Relaxed structures from a DFT study of P on O's site in Al2O3 (R-3c)

They can include metastable forms and reference structures, such as a clean host or a free molecule. Learned potentials proposed many of the starting structures, and made any amorphous part.

A periodic cell (Al76O113P, charge -1), relaxed in HSE06:
190
Lattice="4.7596 10.9917 -4.3321 7.1393 -9.6178 -4.3321 -11.8989 -1.374 -4.3321" pbc="T T T"
Al -0.017 0.002 -11.061
Al -0.008 -2.75 -10.59
Al -2.384 1.369 -10.591
Al 2.363 1.362 -10.586
O -3.086 -5.404 -9.801
O -0.909 -4.136 -9.759
O -3.087 -2.853 -9.785
O -3.3 0.001 -9.754
O -0.946 3.974 -9.788
O 1.629 -2.861 -9.73
O -0.731 -1.269 -9.749
O 4.005 -1.254 -9.693
O 1.448 -0.008 -9.738
O 6.217 0.024 -9.709
O -0.733 1.231 -9.742
O 4.018 1.264 -9.734
O -3.132 2.825 -9.747
O 1.66 2.839 -9.744
O -3.228 5.292 -9.707
Al -4.735 -5.484 -8.95
Al 0.013 -5.51 -8.906
Al -2.377 -1.377 -8.917
Al 2.366 -1.378 -8.884
Al 7.14 -1.367 -8.899
Al -4.771 2.747 -8.905
Al 0.001 2.705 -8.893
Al 4.772 2.738 -8.899
Al -2.674 6.837 -8.834
Al -4.763 -8.27 -8.451
Al -2.331 -4.128 -8.464
Al 2.384 -4.116 -8.408
Al -4.764 0.009 -8.432
Al -0.001 -0.013 -8.419
Al 4.751 -0.007 -8.402
Al 9.515 0 -8.423
Al -2.389 4.101 -8.417
Al 2.389 4.12 -8.431
Al -4.835 8.302 -8.415
O -6.213 -5.606 -7.691
O -3.952 -4.262 -7.719
O -6.409 -2.573 -7.658
O -3.847 -9.621 -7.577
O -6.417 -8.379 -7.597
O -1.63 -8.372 -7.59
O -3.955 -6.828 -7.623
O 0.746 -6.759 -7.586
O -1.418 -5.508 -7.602
O 3.307 -5.494 -7.578
O 0.741 -4.235 -7.574
O 5.491 -4.231 -7.581
O -1.62 -2.631 -7.613
O 3.102 -2.633 -7.567
O 7.868 -2.636 -7.59
O -3.809 -1.352 -7.616
O 0.925 -1.374 -7.573
O 5.682 -1.373 -7.573
O 10.44 -1.381 -7.59
O -6.409 -0.093 -7.594
O -1.641 -0.106 -7.576
O 3.1 -0.105 -7.564
O 7.868 -0.109 -7.582
O -4.033 1.484 -7.577
O 0.727 1.481 -7.579
O 5.482 1.488 -7.575
O 10.242 1.479 -7.579
O -6.224 2.744 -7.584
O -1.459 2.734 -7.572
O 3.301 2.748 -7.582
O 8.055 2.744 -7.586
O -4.052 3.999 -7.566
O 0.716 4.019 -7.599
O 5.488 4.005 -7.582
O -6.421 5.603 -7.58
O 3.116 5.6 -7.591
O -6.444 8.137 -7.574
O -4.058 9.746 -7.559
O -1.749 5.556 -7.471
O -3.937 6.899 -7.54
O 0.978 6.901 -7.505
O -1.712 8.184 -7.444
Al -4.667 -2.751 -6.841
Al 9.516 -2.76 -6.761
Al -0.025 5.519 -6.771
Al -7.156 -6.885 -6.746
Al -2.288 -6.898 -6.749
Al 2.39 -6.865 -6.738
Al 0.005 -2.752 -6.735
Al 4.758 -2.745 -6.724
Al -7.135 1.364 -6.74
Al -2.382 1.377 -6.733
Al 2.377 1.378 -6.733
Al 7.138 1.374 -6.74
Al -4.785 5.484 -6.712
Al 4.745 5.486 -6.747
Al -2.403 9.654 -6.698
Al -4.641 -5.768 -6.33
Al 0.019 -5.489 -6.255
Al 4.77 -5.492 -6.257
Al 7.146 -1.369 -6.263
Al -2.339 -1.35 -6.258
Al -9.508 2.734 -6.277
Al 4.757 2.746 -6.257
Al -4.757 2.752 -6.262
Al -0.005 2.761 -6.254
Al 2.378 6.867 -6.255
Al 7.095 6.851 -6.266
Al 2.382 -9.612 -6.244
Al -7.099 -1.4 -6.238
Al 2.384 -1.373 -6.244
Al -2.38 6.896 -6.213
O -3.003 -5.673 -5.451
O 4.036 -9.722 -5.409
O 1.664 -8.128 -5.406
O 6.403 -8.133 -5.423
O -0.873 -6.898 -5.431
O 3.843 -6.866 -5.418
O 1.661 -5.605 -5.416
O 6.438 -5.62 -5.444
P -5.551 -4.121 -5.415
O -0.719 -4.01 -5.416
O 4.03 -4.008 -5.425
O -8.17 -2.692 -5.381
O -3.194 -2.69 -5.44
O 1.466 -2.749 -5.405
O 6.22 -2.743 -5.433
O -10.293 -1.461 -5.401
O -0.694 -1.472 -5.421
O 4.026 -1.487 -5.419
O -5.484 -1.367 -5.389
O -7.861 0.111 -5.416
O -3.089 0.135 -5.413
O 1.654 0.116 -5.411
O 6.416 0.123 -5.432
O -10.433 1.359 -5.434
O -5.678 1.402 -5.408
O -0.913 1.381 -5.41
O 3.835 1.377 -5.416
O -7.863 2.63 -5.421
O -3.106 2.648 -5.415
O 1.65 2.635 -5.423
O 6.407 2.638 -5.419
O -5.489 4.233 -5.412
O -0.726 4.233 -5.405
O 4.021 4.224 -5.423
O -3.327 5.514 -5.385
O 1.457 5.488 -5.412
O 6.185 5.479 -5.419
O -0.726 6.762 -5.397
O 4.024 6.751 -5.417
O 1.657 8.367 -5.4
O 6.382 8.354 -5.416
O 3.835 9.621 -5.412
Al 4.755 -8.243 -4.571
Al -2.412 -4.103 -4.594
Al 2.395 -4.12 -4.573
Al -9.509 0.008 -4.579
Al -4.745 0.041 -4.571
Al 0.01 0.006 -4.571
Al 4.758 0.002 -4.576
Al -2.381 4.133 -4.573
Al 2.375 4.121 -4.584
Al 4.742 8.234 -4.575
Al 2.378 -6.872 -4.095
Al 4.793 -2.757 -4.059
Al -0.001 -2.748 -4.092
Al -7.122 1.368 -4.098
Al -2.368 1.383 -4.093
Al 2.385 1.371 -4.088
Al 0.004 5.495 -4.106
Al 4.756 5.488 -4.099
Al -4.804 -2.671 -3.989
O 3.095 -5.394 -3.257
O 0.728 1.265 -3.256
O -1.649 2.863 -3.252
O 3.111 2.857 -3.255
O 0.928 4.114 -3.265
O 3.115 5.377 -3.267
O 0.921 -4.127 -3.25
O -1.629 -2.85 -3.238
O 3.123 -2.866 -3.23
O 0.732 -1.259 -3.246
O -4.019 -1.228 -3.215
O -6.215 0.025 -3.214
O -1.453 0.003 -3.249
O 3.293 0.006 -3.244
O -4.019 1.276 -3.249
Al -2.366 -1.376 -2.399
Al 2.376 -1.365 -2.401
Al 0.005 2.752 -2.422
Al -0.012 0.005 -1.929

A periodic cell (Al76O113P, charge +1), relaxed in HSE06:
190
Lattice="4.7596 10.9917 -4.3321 7.1393 -9.6178 -4.3321 -11.8989 -1.374 -4.3321" pbc="T T T"
Al 0.003 -0.016 -11.106
Al 0.024 -2.769 -10.617
Al -2.365 1.368 -10.591
Al 2.378 1.373 -10.589
O -3.114 -5.391 -9.756
O -0.91 -4.138 -9.773
O -3.079 -2.879 -9.79
O 1.663 -2.872 -9.756
O -0.696 -1.282 -9.806
O 1.48 -0.018 -9.763
O -0.704 1.263 -9.772
O -0.929 4.113 -9.76
O 4.038 -1.269 -9.742
O -3.29 0 -9.73
O 6.208 0.015 -9.723
O 4.011 1.257 -9.71
O -3.12 2.817 -9.698
O 1.659 2.859 -9.747
O -3.121 5.363 -9.742
Al -2.334 -1.392 -8.983
Al -4.808 2.846 -8.981
Al -4.764 -5.5 -8.907
Al 0.003 -5.483 -8.902
Al 2.404 -1.395 -8.909
Al 7.139 -1.369 -8.906
Al 0.026 2.749 -8.929
Al 4.744 2.75 -8.874
Al -2.394 6.861 -8.906
Al -2.386 -4.161 -8.459
Al 0.082 -0.016 -8.483
Al -4.764 -8.246 -8.423
Al 2.395 -4.124 -8.42
Al -4.747 -0.103 -8.428
Al 4.77 0.009 -8.398
Al 9.521 -0.001 -8.441
Al -2.368 4.127 -8.436
Al 2.395 4.122 -8.419
Al -4.762 8.23 -8.434
O -3.827 -1.528 -7.704
O -1.54 -0.156 -7.69
O -3.844 -9.627 -7.592
O -6.418 -8.358 -7.573
O -1.691 -8.35 -7.57
O -4.04 -6.768 -7.578
O 0.703 -6.74 -7.554
O -6.225 -5.498 -7.585
O -1.465 -5.5 -7.579
O -4.033 -4.263 -7.594
O 0.748 -4.246 -7.587
O 5.505 -4.218 -7.581
O -6.428 -2.651 -7.586
O -1.575 -2.704 -7.647
O 3.128 -2.639 -7.585
O 7.879 -2.632 -7.592
O 0.964 -1.385 -7.602
O 5.693 -1.371 -7.577
O 10.455 -1.382 -7.614
O -6.385 -0.135 -7.553
O 3.127 -0.115 -7.571
O 7.879 -0.109 -7.579
O 0.765 1.496 -7.605
O 10.244 1.483 -7.589
O -6.135 2.701 -7.575
O 8.063 2.749 -7.56
O -1.391 2.796 -7.621
O 3.316 2.756 -7.562
O -4.012 3.914 -7.58
O 0.757 4.032 -7.574
O -6.391 5.587 -7.586
O -1.651 5.6 -7.581
O 3.109 5.615 -7.581
O -3.843 6.843 -7.592
O 0.919 6.872 -7.581
O -6.407 8.118 -7.61
O -1.669 8.121 -7.563
O -4.046 9.719 -7.578
O 3.303 -5.472 -7.545
O 5.499 1.497 -7.544
O 5.496 4.017 -7.535
O -3.868 1.094 -7.13
Al 0.081 -2.77 -6.758
Al 9.532 -2.746 -6.759
Al -1.992 1.374 -6.814
Al -7.136 -6.865 -6.749
Al -2.397 -6.865 -6.729
Al 2.354 -6.833 -6.7
Al -4.789 -2.793 -6.749
Al 4.771 -2.743 -6.738
Al -7.134 1.361 -6.719
Al 2.405 1.367 -6.737
Al 7.157 1.368 -6.735
Al -4.747 5.472 -6.734
Al 0.003 5.516 -6.735
Al 4.75 5.516 -6.741
Al -2.42 9.595 -6.697
Al -2.283 -1.635 -6.388
Al -4.761 -5.511 -6.264
Al -7.186 -1.4 -6.256
Al 2.399 -1.366 -6.26
Al 7.15 -1.385 -6.264
Al -9.527 2.743 -6.253
Al -2.374 6.869 -6.262
Al 2.376 6.887 -6.257
Al 7.139 6.897 -6.28
Al 2.369 -9.581 -6.175
Al -0.017 -5.5 -6.249
Al 4.755 -5.491 -6.239
Al -4.727 2.741 -6.165
Al 0.115 2.828 -6.248
Al 4.779 2.751 -6.226
P -3.398 0.103 -5.691
O -0.7 -1.508 -5.457
O -0.791 1.447 -5.452
O 4.028 -9.721 -5.409
O 1.629 -8.115 -5.356
O 6.397 -8.133 -5.424
O -0.926 -6.87 -5.397
O 3.829 -6.855 -5.385
O -3.113 -5.625 -5.412
O 1.637 -5.602 -5.397
O 6.409 -5.608 -5.408
O -5.505 -4.043 -5.417
O -0.731 -4.01 -5.422
O 4.034 -4.006 -5.405
O -8.095 -2.772 -5.418
O -3.319 -2.829 -5.447
O 1.474 -2.749 -5.427
O 6.222 -2.748 -5.418
O -5.61 -1.566 -5.36
O -10.262 -1.49 -5.428
O 4.037 -1.488 -5.416
O -7.892 0.107 -5.407
O 1.664 0.119 -5.418
O 6.41 0.109 -5.426
O -10.451 1.369 -5.416
O 3.86 1.374 -5.398
O -7.895 2.657 -5.407
O 1.711 2.654 -5.408
O -3.085 2.752 -5.358
O -5.48 4.232 -5.407
O 4.062 4.241 -5.388
O -0.697 4.26 -5.412
O -3.297 5.508 -5.42
O 1.477 5.507 -5.41
O 6.201 5.544 -5.425
O -0.723 6.766 -5.419
O 4.025 6.765 -5.424
O 1.642 8.371 -5.428
O 6.393 8.356 -5.436
O 3.823 9.632 -5.448
O -5.779 1.415 -5.343
O 6.463 2.64 -5.335
Al 4.757 -8.236 -4.568
Al -2.384 -4.148 -4.567
Al 2.377 -4.119 -4.577
Al -9.541 -0.015 -4.576
Al -0.01 0.016 -4.596
Al 4.758 -0.012 -4.569
Al 2.406 4.137 -4.558
Al -2.348 4.185 -4.553
Al 4.751 8.253 -4.6
Al -5.087 -0.051 -4.399
Al 2.374 -6.869 -4.067
Al -4.783 -2.775 -4.095
Al 4.753 -2.755 -4.098
Al -0.012 -2.745 -4.107
Al -7.227 1.438 -4.068
Al 2.384 1.378 -4.085
Al 0.024 5.506 -4.091
Al 4.761 5.498 -4.079
Al -2.468 1.499 -4.049
O 0.916 -4.111 -3.261
O 3.099 -2.857 -3.254
O -1.671 -2.844 -3.27
O 0.7 -1.248 -3.269
O -1.524 0.03 -3.332
O 0.721 1.265 -3.251
O 3.103 -5.384 -3.23
O -4.097 -1.256 -3.24
O -6.342 0.037 -3.158
O 3.295 -0.004 -3.248
O -4.101 1.292 -3.154
O -1.643 2.893 -3.225
O 3.125 2.859 -3.237
O 0.935 4.123 -3.249
O 3.124 5.379 -3.248
Al -2.409 -1.352 -2.435
Al 2.351 -1.373 -2.416
Al 0.005 2.755 -2.401
Al -0.009 0.011 -1.941

A periodic cell (Al76O113P, charge +2, net moment 1 μB), relaxed in HSE06:
190
Lattice="4.7596 10.9917 -4.3321 7.1393 -9.6178 -4.3321 -11.8989 -1.374 -4.3321" pbc="T T T"
Al -0.553 -0.77 -11.447
P 0.334 1.212 -11.254
Al -2.51 1.42 -10.648
Al 0.101 -2.937 -10.515
Al 2.521 1.367 -10.436
O -0.645 1.447 -9.891
O -3.104 -2.855 -9.756
O -0.714 -1.322 -9.756
O 4.043 -1.267 -9.752
O -3.29 0.013 -9.758
O 6.218 -0.017 -9.761
O -3.113 5.388 -9.751
O -3.113 -5.378 -9.742
O -0.93 -4.162 -9.73
O 1.696 -2.892 -9.718
O 4.115 1.264 -9.707
O -3.116 2.873 -9.75
O 1.682 2.884 -9.704
O -0.919 4.147 -9.75
O 1.572 0.043 -9.579
Al 0.007 -5.532 -8.879
Al -4.761 -5.437 -8.908
Al -2.385 -1.375 -8.887
Al 2.431 -1.402 -8.863
Al 7.077 -1.411 -8.914
Al -4.767 2.75 -8.898
Al 4.789 2.768 -8.873
Al -2.376 6.866 -8.909
Al 0.034 2.856 -8.825
Al 9.328 -0.043 -8.562
Al -4.864 -8.09 -8.521
Al -2.375 -4.127 -8.404
Al 2.388 -4.143 -8.411
Al -4.76 0.007 -8.422
Al 0.095 -0.03 -8.431
Al 4.775 0.003 -8.397
Al -2.381 4.127 -8.427
Al 2.414 4.141 -8.404
Al -4.733 8.235 -8.419
O -1.602 -0.088 -7.654
O -1.689 -8.392 -7.568
O -6.497 -8.339 -7.621
O 0.722 -6.77 -7.573
O -4.046 -6.728 -7.587
O -6.218 -5.484 -7.59
O -1.461 -5.508 -7.571
O 3.303 -5.507 -7.587
O -4.03 -4.215 -7.585
O 0.727 -4.246 -7.577
O 5.485 -4.238 -7.587
O 3.117 -2.652 -7.571
O -6.41 -2.633 -7.582
O -1.642 -2.634 -7.58
O 7.87 -2.635 -7.588
O -3.818 -1.362 -7.588
O 0.941 -1.401 -7.565
O 5.666 -1.393 -7.585
O 10.451 -1.247 -7.555
O -6.409 -0.117 -7.585
O 7.793 -0.131 -7.604
O 9.93 1.432 -7.648
O -4.019 1.482 -7.586
O 0.724 1.504 -7.575
O 5.483 1.492 -7.563
O -6.212 2.729 -7.577
O 3.308 2.749 -7.565
O -1.443 2.753 -7.601
O 7.982 2.78 -7.594
O -4.022 3.993 -7.587
O 0.751 4.031 -7.559
O 5.477 4.021 -7.574
O -6.417 5.526 -7.552
O -1.647 5.602 -7.586
O 3.115 5.621 -7.572
O -3.828 6.854 -7.583
O 0.922 6.868 -7.587
O -6.329 7.913 -7.598
O -1.658 8.125 -7.593
O -4.08 9.758 -7.551
O 3.145 -0.124 -7.532
Al -2.36 1.368 -6.762
Al -2.392 -6.868 -6.73
Al 2.377 -6.877 -6.746
Al -7.155 -6.83 -6.736
Al 0.009 -2.759 -6.725
Al 4.757 -2.756 -6.735
Al -4.754 -2.734 -6.745
Al 9.5 -2.736 -6.723
Al -7.128 1.368 -6.742
Al 2.387 1.371 -6.726
Al 7.11 1.37 -6.739
Al -4.719 5.456 -6.741
Al -0.002 5.501 -6.732
Al 4.761 5.501 -6.73
Al -2.362 9.589 -6.733
Al 2.338 -9.618 -6.294
Al -4.759 -5.476 -6.258
Al 4.738 -5.482 -6.282
Al -7.123 -1.39 -6.276
Al -2.366 -1.384 -6.256
Al 7.129 -1.369 -6.264
Al -4.749 2.731 -6.253
Al -2.384 6.854 -6.265
Al 2.369 6.858 -6.269
Al 7.135 6.863 -6.268
Al -0.005 -5.496 -6.243
Al 2.387 -1.374 -6.233
Al 0.01 2.74 -6.227
Al 4.754 2.749 -6.238
Al -9.521 2.753 -6.244
O 3.984 -9.74 -5.491
O 1.649 -8.126 -5.426
O 6.378 -8.122 -5.394
O -0.916 -6.875 -5.408
O 3.818 -6.859 -5.44
O -3.107 -5.604 -5.416
O 1.645 -5.6 -5.413
O 6.4 -5.562 -5.448
O -5.492 -4.002 -5.422
O -0.729 -4.007 -5.41
O 4.029 -4.008 -5.419
O -8.075 -2.733 -5.404
O -3.299 -2.749 -5.423
O 1.456 -2.744 -5.4
O 6.213 -2.732 -5.422
O -5.484 -1.488 -5.432
O -0.725 -1.482 -5.412
O 4.033 -1.486 -5.399
O -7.825 0.105 -5.424
O -3.091 0.107 -5.439
O 1.651 0.114 -5.403
O 6.417 0.115 -5.415
O -10.463 1.354 -5.36
O -5.677 1.368 -5.416
O -0.918 1.368 -5.418
O 3.836 1.379 -5.393
O -7.876 2.614 -5.395
O -3.096 2.629 -5.427
O 1.654 2.633 -5.397
O 6.411 2.637 -5.407
O -5.485 4.214 -5.406
O -0.721 4.224 -5.41
O 4.025 4.233 -5.399
O -3.293 5.477 -5.424
O 1.453 5.496 -5.406
O 6.209 5.497 -5.411
O -0.742 6.737 -5.422
O 4.012 6.754 -5.401
O 1.608 8.337 -5.443
O 6.421 8.355 -5.44
O 3.832 9.636 -5.363
O -10.293 -1.439 -5.309
Al 4.679 -8.247 -4.635
Al -2.382 -4.118 -4.58
Al 2.38 -4.114 -4.575
Al -9.408 0.02 -4.629
Al -4.749 -0.009 -4.601
Al 0.002 0 -4.571
Al 4.764 0.003 -4.575
Al -2.374 4.114 -4.585
Al 2.373 4.123 -4.564
Al 4.789 8.187 -4.612
Al 2.351 -6.835 -4.1
Al -4.764 -2.758 -4.107
Al 0.003 -2.746 -4.083
Al 4.752 -2.738 -4.095
Al -7.119 1.372 -4.083
Al -2.387 1.375 -4.111
Al 2.384 1.374 -4.081
Al -0.001 5.485 -4.087
Al 4.75 5.455 -4.081
O 3.099 -5.37 -3.251
O 3.111 -2.859 -3.252
O -4.046 -1.267 -3.287
O -6.234 -0.015 -3.253
O -1.457 0.006 -3.251
O -4.043 1.257 -3.275
O -1.655 2.853 -3.254
O 0.916 -4.118 -3.241
O -1.65 -2.852 -3.243
O 0.725 -1.253 -3.221
O 3.291 0.002 -3.223
O 0.73 1.26 -3.229
O 3.102 2.862 -3.222
O 0.925 4.116 -3.234
O 3.099 5.4 -3.236
Al -2.401 -1.364 -2.478
Al 2.385 -1.392 -2.416
Al -0.011 2.743 -2.446
Al -0.009 0.008 -1.916

A periodic cell (Al76O113P, charge +4, net moment 1 μB), relaxed in HSE06:
190
Lattice="4.7596 10.9917 -4.3321 7.1393 -9.6178 -4.3321 -11.8989 -1.374 -4.3321" pbc="T T T"
Al -0.01 0.044 -11.018
Al -2.4 1.392 -10.587
Al 2.383 1.361 -10.586
O -3.055 -2.879 -9.79
O -3.123 2.874 -9.756
O -0.928 4.122 -9.751
O -3.117 -5.449 -9.706
O -0.954 -4.219 -9.67
O 1.693 -2.84 -9.701
O 4.062 -1.262 -9.742
O -0.776 -1.215 -9.684
O -3.313 0.021 -9.747
O 1.442 -0.003 -9.738
O 6.239 0.008 -9.745
O 4.032 1.244 -9.741
O -0.746 1.274 -9.74
O 1.644 2.841 -9.742
O -3.086 5.387 -9.748
Al -0.016 -2.76 -9.122
Al 0.02 -5.592 -8.904
Al -4.786 -5.526 -8.894
Al 7.152 -1.367 -8.904
Al -2.448 -1.339 -8.912
Al 2.442 -1.33 -8.915
Al 4.755 2.727 -8.898
Al -4.768 2.75 -8.906
Al -0.009 2.769 -8.908
Al -2.354 6.868 -8.902
Al 9.474 0.114 -8.547
Al -4.737 8.223 -8.472
Al -4.751 -8.256 -8.42
Al -2.399 -4.212 -8.36
Al 2.456 -4.114 -8.411
Al -4.768 0.018 -8.422
Al 4.785 0.001 -8.423
Al -0.039 0.065 -8.399
Al -2.387 4.127 -8.421
Al 2.373 4.09 -8.419
O 0.698 -4.104 -7.703
O -1.519 -2.682 -7.702
O 0.826 -1.465 -7.696
O -3.842 -9.637 -7.578
O -6.414 -8.367 -7.584
O -1.652 -8.378 -7.575
O -4.037 -6.772 -7.577
O 0.731 -6.735 -7.573
O -6.212 -5.499 -7.582
O 3.305 -5.485 -7.573
O -4.022 -4.237 -7.569
O 5.505 -4.23 -7.589
O -6.395 -2.635 -7.576
O 3.125 -2.617 -7.554
O 7.915 -2.641 -7.576
O -3.806 -1.398 -7.586
O 5.717 -1.37 -7.58
O -6.402 -0.115 -7.579
O 3.089 -0.128 -7.576
O 7.922 -0.111 -7.587
O 10.265 1.441 -7.581
O -4.04 1.497 -7.582
O 0.725 1.485 -7.567
O 5.495 1.479 -7.577
O 3.304 2.734 -7.57
O 8.069 2.746 -7.592
O -6.228 2.768 -7.585
O -1.46 2.757 -7.589
O -4.044 4.03 -7.583
O 0.728 4.009 -7.581
O 5.483 4.005 -7.59
O -6.385 5.609 -7.627
O -1.648 5.617 -7.582
O 3.093 5.61 -7.607
O -3.853 6.872 -7.581
O 0.956 6.897 -7.575
O -1.645 8.132 -7.584
O -6.41 8.157 -7.588
O -4.042 9.702 -7.581
O -1.444 -5.532 -7.529
O -1.673 -0.111 -7.548
P -7.335 6.87 -7.413
Al 4.724 5.43 -6.757
Al -7.126 -6.875 -6.739
Al -2.401 -6.913 -6.726
Al 2.389 -6.86 -6.739
Al -4.756 -2.757 -6.733
Al 4.801 -2.748 -6.739
Al -7.126 1.371 -6.741
Al -2.394 1.409 -6.741
Al 2.375 1.374 -6.735
Al 7.144 1.377 -6.739
Al -4.725 5.507 -6.699
Al -0.007 5.487 -6.744
Al -2.381 9.613 -6.743
Al 9.441 -2.892 -6.61
Al 0.009 -2.749 -6.628
Al 2.351 -9.594 -6.265
Al -4.764 -5.508 -6.252
Al 4.773 -5.49 -6.268
Al -7.112 -1.37 -6.253
Al 7.155 -1.37 -6.261
Al 4.756 2.721 -6.251
Al -4.764 2.761 -6.263
Al -0.001 2.758 -6.263
Al -2.351 6.879 -6.26
Al -0.036 -5.56 -6.226
Al 2.453 -1.377 -6.239
Al -2.407 -1.312 -6.235
Al -9.518 2.676 -6.247
Al 2.32 6.836 -6.242
Al 7.2 6.828 -6.245
Al 4.759 8.248 -6.078
O 4.03 -9.681 -5.451
O 3.992 6.743 -5.457
O 6.446 8.337 -5.465
O 3.827 9.672 -5.471
O 1.641 -8.108 -5.417
O 6.397 -8.116 -5.417
O -0.936 -6.9 -5.394
O 3.818 -6.838 -5.414
O -3.118 -5.631 -5.419
O 1.619 -5.553 -5.414
O 6.412 -5.618 -5.419
O -5.457 -4.005 -5.407
O -0.728 -4.012 -5.417
O 4.063 -4.004 -5.427
O -8.042 -2.76 -5.427
O 6.25 -2.75 -5.415
O -3.235 -2.746 -5.415
O 1.465 -2.75 -5.419
O -10.239 -1.507 -5.423
O -5.458 -1.487 -5.419
O -0.725 -1.484 -5.42
O 4.069 -1.487 -5.408
O -7.861 0.095 -5.413
O -3.121 0.137 -5.406
O 1.627 0.056 -5.415
O 6.438 0.11 -5.414
O -10.447 1.336 -5.417
O -5.689 1.388 -5.413
O -0.936 1.397 -5.429
O 3.83 1.352 -5.414
O -7.877 2.603 -5.409
O 1.646 2.609 -5.407
O 6.402 2.637 -5.415
O -3.114 2.655 -5.418
O -0.721 4.239 -5.419
O 4.015 4.226 -5.422
O -5.486 4.253 -5.415
O -3.285 5.51 -5.408
O 1.455 5.475 -5.412
O 6.199 5.495 -5.43
O -0.698 6.766 -5.419
O 1.698 8.371 -5.38
Al 4.75 -8.187 -4.58
Al -2.407 -4.179 -4.59
Al 2.452 -4.12 -4.595
Al -9.51 -0.025 -4.565
Al -4.767 0.018 -4.576
Al 4.784 0 -4.569
Al -0.03 0.06 -4.6
Al -2.358 4.125 -4.582
Al 2.367 4.098 -4.573
Al 0.006 -2.748 -4.22
Al 2.366 -6.875 -4.092
Al -4.76 -2.735 -4.092
Al 4.792 -2.741 -4.093
Al -7.147 1.346 -4.089
Al -2.399 1.406 -4.101
Al 2.397 1.365 -4.092
Al 0.009 5.493 -4.098
Al 4.748 5.475 -4.146
O 3.081 -5.37 -3.255
O 3.119 -2.877 -3.281
O -4.024 -1.258 -3.258
O -1.442 0.023 -3.29
O 3.311 -0.007 -3.26
O 0.736 1.232 -3.255
O -1.65 2.868 -3.254
O 3.115 2.862 -3.25
O -6.215 -0.003 -3.247
O -4.039 1.273 -3.249
O 0.94 4.12 -3.244
O 3.129 5.426 -3.242
O 0.819 -4.028 -3.135
O -1.519 -2.816 -3.138
O 0.699 -1.395 -3.136
Al -2.402 -1.297 -2.461
Al 2.46 -1.378 -2.422
Al -0.006 2.762 -2.411
Al 0.018 0.08 -1.917
